Relaxed structures: GaAs0.75P0.25/Al0.375Ga0.625As0.75P0.25 on In0.125Ga0.875P(110)

Each layer is strained to the substrate's lattice, and an alloy is one quasirandom cell.

A superlattice of the two layers (Al12As48Ga52P16), relaxed in r2SCAN:
128
Lattice="7.7655 0 0 0 10.982 0 0 0 32.0468" pbc="T T T"
Ga 3.888 0.045 1.021
Ga 7.759 0.036 1.008
As 1.942 4.104 1.004
As 5.822 4.101 1.029
Ga 3.883 5.519 1.005
Ga 7.764 5.516 1.008
As 1.943 9.605 1.012
As 5.821 9.598 0.995
As 7.755 1.38 3.038
Ga 1.943 2.78 3.037
As 3.891 6.837 3.042
Ga 1.947 8.246 3.03
Ga 5.819 8.263 3.02
As 3.893 1.378 3.063
Ga 5.822 2.821 3.1
As 7.758 6.841 3.05
Ga 0.002 10.98 5.035
Ga 3.883 0.04 5.097
As 1.948 4.124 5.054
P 5.817 4.13 5.067
Ga 3.924 5.509 5.088
Ga 7.725 5.498 5.098
As 1.953 9.582 5.051
As 5.815 9.585 5.05
P 3.893 1.378 7.032
As 7.759 1.37 7.024
Ga 1.983 2.725 7.031
Ga 5.786 2.76 6.99
P 7.76 6.849 7.033
P 3.89 6.851 7.03
Ga 1.942 8.174 7.031
Ga 5.826 8.182 7.035
Ga 7.76 0.013 9.031
Ga 3.895 0.052 8.985
As 1.948 4.123 9.009
As 5.821 4.115 9.011
Ga 3.89 5.539 8.983
Ga 7.762 5.533 8.984
As 1.954 9.589 9.02
As 5.817 9.584 9.021
As 3.893 1.379 11.038
As 7.759 1.381 11.044
Ga 1.946 2.791 11.036
As 3.891 6.828 11.043
Ga 1.953 8.243 11.047
Ga 5.817 8.253 11.046
Ga 5.823 2.825 11.08
As 7.761 6.834 11.051
Ga 0.003 10.978 13.037
Ga 3.884 0.043 13.075
As 1.951 4.118 13.067
P 5.817 4.124 13.057
Ga 3.925 5.512 13.095
Ga 7.726 5.496 13.106
As 1.955 9.583 13.062
As 5.813 9.584 13.066
P 3.894 1.345 15.029
As 7.754 1.337 15.041
Ga 1.979 2.695 15.025
Ga 5.788 2.741 14.966
P 3.892 6.866 15.034
P 7.759 6.867 15.036
Ga 1.94 8.195 15.061
Ga 5.828 8.21 15.076
Ga 3.886 10.917 16.942
As 1.93 4.115 16.986
As 5.834 4.111 16.969
Ga 3.885 5.514 16.957
Ga 7.762 5.558 16.987
P 1.936 9.579 16.982
P 5.831 9.58 16.998
Al 7.764 10.93 17.035
As 3.886 1.335 18.938
P 0 6.878 18.949
Ga 5.857 8.245 18.942
Ga 1.906 8.25 18.938
P 0.004 1.334 18.96
Ga 1.905 2.719 18.964
Al 5.87 2.715 18.953
As 3.881 6.867 18.962
Al 7.764 0.054 20.937
Ga 0 5.562 20.921
As 1.923 4.1 20.967
As 5.839 4.099 20.957
Ga 3.879 5.508 20.968
As 1.92 9.592 20.971
As 5.843 9.59 20.969
Ga 3.88 10.979 20.958
As 3.882 1.337 22.994
As 7.762 1.322 23.006
Al 1.927 2.75 22.991
Al 5.835 2.758 22.988
As 3.884 6.869 22.996
As 7.758 6.869 22.99
Ga 1.931 8.287 23.031
Al 5.827 8.298 23.032
As 1.923 4.1 25.004
As 5.838 4.098 25.007
Ga 3.879 5.493 24.999
Ga 7.764 5.544 25.031
P 1.925 9.596 24.999
P 5.834 9.599 25.003
Ga 3.876 10.911 24.999
Al 7.764 10.952 25.036
Ga 5.86 8.25 26.94
Ga 1.903 8.251 26.942
P 0.001 1.333 26.976
As 3.886 1.335 26.985
Ga 1.903 2.709 26.988
Al 5.87 2.713 26.994
As 3.881 6.873 26.982
P 7.764 6.884 26.97
Ga 0 5.564 28.936
Al 7.764 0.057 28.957
As 1.92 4.104 28.979
As 5.842 4.103 28.992
Ga 3.879 5.502 28.984
As 1.918 9.591 28.98
As 5.845 9.591 28.973
Ga 3.879 10.976 29.003
As 3.882 1.368 31.019
As 7.764 1.359 31.011
Al 1.933 2.777 31.02
Al 5.831 2.778 31.037
As 7.761 6.849 31.012
As 3.882 6.851 31.015
Ga 1.934 8.266 31.02
Al 5.825 8.266 31.007
